Relaxed crystal structures

AgPtAsS2 (Cmc21), relaxed in r2SCAN:
{"group": "Cmc2_1", "cell": {"a": 3.789, "b": 17.255, "c": 5.93}, "sites": [["Ag", "4a", 0, 0.0373, 0], ["Pt", "4a", 0, 0.316, 0.0099], ["As", "4a", 0, 0.2676, 0.4019], ["S", "4a", 0, 0.0989, 0.6107], ["S", "4a", 0, 0.3695, 0.6374]]}
